Relaxed structures from a DFT study of Hf(OMe)4 adsorbed on TiN(111), with a full layer of O in the places of the next N, and H on one O in three

They can include metastable forms and reference structures, such as a clean host or a free molecule. Learned potentials proposed many of the starting structures, and made any amorphous part.

A slab (H4N36O24Ti48), relaxed in rev-vdW-DF2 with the first 48 atoms held:
112
Lattice="10.362 0 0 -5.181 8.9737 0 0 0 34.0476" pbc="T T F"
O 1.727 0 5.007
O 6.908 0 5.007
O -0.863 1.496 5.007
O 4.317 1.496 5.007
O 1.727 2.991 5.007
O 6.908 2.991 5.007
O -0.863 4.487 5.007
O 4.317 4.487 5.007
O -3.454 5.982 5.007
O 1.727 5.982 5.007
O -0.863 7.479 5.007
O 4.317 7.479 5.007
Ti 3.454 0 5.958
Ti 8.635 0 5.958
Ti 0.863 1.496 5.958
Ti 6.045 1.496 5.958
Ti -1.727 2.991 5.958
Ti 3.454 2.991 5.958
Ti 0.863 4.487 5.958
Ti 6.045 4.487 5.958
Ti -1.727 5.982 5.958
Ti 3.454 5.982 5.958
Ti -4.317 7.479 5.958
Ti 0.863 7.479 5.958
N 0 0 7.18
N 5.181 0 7.18
N 2.591 1.496 7.18
N 7.772 1.496 7.18
N 0 2.991 7.18
N 5.181 2.991 7.18
N -2.591 4.487 7.18
N 2.591 4.487 7.18
N 0 5.982 7.18
N 5.181 5.982 7.18
N -2.591 7.479 7.18
N 2.591 7.479 7.18
Ti 1.727 0 8.401
Ti 6.908 0 8.401
Ti -0.863 1.496 8.401
Ti 4.317 1.496 8.401
Ti 1.727 2.991 8.401
Ti 6.908 2.991 8.401
Ti -0.863 4.487 8.401
Ti 4.317 4.487 8.401
Ti -3.454 5.982 8.401
Ti 1.727 5.982 8.401
Ti -0.863 7.479 8.401
Ti 4.317 7.479 8.401
N 0.862 1.5 9.63
N 6.043 1.5 9.63
N -1.723 2.992 9.63
N 3.458 2.992 9.63
N 0.861 4.484 9.628
N 6.042 4.484 9.628
N -1.729 5.987 9.63
N 3.452 5.987 9.63
N -4.313 7.479 9.63
N 0.868 7.479 9.63
N -1.729 8.97 9.628
N 3.452 8.97 9.628
Ti 0 0 10.854
Ti 5.181 0 10.854
Ti 2.59 1.496 10.854
Ti 7.771 1.496 10.854
Ti 0.001 2.994 10.873
Ti 5.182 2.994 10.873
Ti -2.59 4.487 10.854
Ti 2.591 4.487 10.854
Ti -0.001 5.983 10.854
Ti 5.18 5.983 10.854
Ti -2.589 7.48 10.873
Ti 2.592 7.48 10.873
N -0.859 1.504 12.084
N 4.322 1.504 12.084
N 1.714 2.992 12.086
N 6.895 2.992 12.085
N -0.857 4.476 12.086
N 4.324 4.476 12.086
N -3.449 5.991 12.084
N 1.732 5.991 12.084
N -0.876 7.479 12.086
N 4.305 7.479 12.085
N -3.448 8.963 12.086
N 1.733 8.963 12.086
Ti 3.495 0.071 13.275
Ti 8.675 0.071 13.275
Ti 0.904 1.427 13.27
Ti 6.085 1.427 13.269
Ti 3.373 2.992 13.27
Ti 8.555 2.992 13.27
Ti 0.904 4.558 13.275
Ti 6.085 4.558 13.275
Ti -1.687 5.913 13.27
Ti 3.494 5.913 13.269
Ti 0.783 7.479 13.269
Ti 5.964 7.479 13.269
O 2.589 1.493 14.3
O 7.77 1.493 14.299
O 2.589 4.485 14.299
O 7.769 4.485 14.3
O -0.002 5.98 14.3
O 5.179 5.98 14.299
O -0.002 8.972 14.299
O 5.179 8.971 14.299
O -0.002 2.989 14.41
O 5.179 2.989 14.41
O -2.592 7.476 14.41
O 2.589 7.476 14.41
H -0.004 2.985 15.383
H 5.178 2.986 15.383
H -2.595 7.471 15.383
H 2.588 7.471 15.383

A slab (H4N36O24Ti48), relaxed in vdW-DF2 with the first 48 atoms held:
112
Lattice="10.6041 0 0 -5.3021 9.1834 0 0 0 34.8432" pbc="T T F"
O 1.768 0 5.124
O 7.069 0 5.124
O -0.883 1.531 5.124
O 4.418 1.531 5.124
O 1.768 3.061 5.124
O 7.069 3.061 5.124
O -0.883 4.592 5.124
O 4.418 4.592 5.124
O -3.535 6.122 5.124
O 1.768 6.122 5.124
O -0.883 7.653 5.124
O 4.418 7.653 5.124
Ti 3.534 0 6.098
Ti 8.837 0 6.098
Ti 0.883 1.531 6.098
Ti 6.186 1.531 6.098
Ti -1.768 3.061 6.098
Ti 3.534 3.061 6.098
Ti 0.883 4.592 6.098
Ti 6.186 4.592 6.098
Ti -1.768 6.122 6.098
Ti 3.534 6.122 6.098
Ti -4.418 7.653 6.098
Ti 0.883 7.653 6.098
N 0 0 7.348
N 5.302 0 7.348
N 2.651 1.531 7.348
N 7.953 1.531 7.348
N 0 3.061 7.348
N 5.302 3.061 7.348
N -2.651 4.592 7.348
N 2.651 4.592 7.348
N 0 6.122 7.348
N 5.302 6.122 7.348
N -2.651 7.653 7.348
N 2.651 7.653 7.348
Ti 1.768 0 8.597
Ti 7.069 0 8.597
Ti -0.883 1.531 8.597
Ti 4.418 1.531 8.597
Ti 1.768 3.061 8.597
Ti 7.069 3.061 8.597
Ti -0.883 4.592 8.597
Ti 4.418 4.592 8.597
Ti -3.535 6.122 8.597
Ti 1.768 6.122 8.597
Ti -0.883 7.653 8.597
Ti 4.418 7.653 8.597
N 0.882 1.536 9.853
N 6.184 1.536 9.853
N -1.763 3.062 9.853
N 3.54 3.062 9.853
N 0.881 4.588 9.851
N 6.183 4.588 9.851
N -1.769 6.127 9.853
N 3.533 6.127 9.853
N -4.413 7.654 9.853
N 0.889 7.654 9.853
N -1.77 9.179 9.851
N 3.532 9.18 9.851
Ti 0 -0.001 11.097
Ti 5.302 -0.001 11.097
Ti 2.65 1.53 11.097
Ti 7.952 1.53 11.097
Ti 0.001 3.064 11.132
Ti 5.304 3.064 11.131
Ti -2.651 4.591 11.097
Ti 2.651 4.591 11.098
Ti -0.001 6.122 11.097
Ti 5.301 6.122 11.097
Ti -2.649 7.656 11.131
Ti 2.653 7.656 11.131
N -0.88 1.538 12.365
N 4.422 1.538 12.365
N 1.756 3.062 12.367
N 7.059 3.062 12.366
N -0.878 4.583 12.367
N 4.424 4.583 12.367
N -3.531 6.129 12.365
N 1.771 6.13 12.365
N -0.895 7.653 12.367
N 4.407 7.653 12.366
N -3.529 9.175 12.367
N 1.773 9.174 12.367
Ti 3.582 0.083 13.587
Ti 8.884 0.083 13.586
Ti 0.931 1.45 13.58
Ti 6.233 1.451 13.58
Ti 3.441 3.063 13.58
Ti 8.743 3.063 13.58
Ti 0.931 4.675 13.587
Ti 6.233 4.675 13.587
Ti -1.72 6.042 13.58
Ti 3.582 6.042 13.579
Ti 0.79 7.654 13.58
Ti 6.092 7.654 13.579
O 2.65 1.529 14.607
O 7.952 1.529 14.607
O 2.649 4.59 14.607
O 7.951 4.59 14.607
O -0.001 6.12 14.607
O 5.301 6.12 14.607
O -0.002 9.182 14.607
O 5.3 9.182 14.607
O -0.002 3.059 14.722
O 5.301 3.059 14.722
O -2.653 7.65 14.722
O 2.65 7.65 14.722
H -0.004 3.055 15.692
H 5.299 3.055 15.692
H -2.656 7.646 15.692
H 2.648 7.646 15.692
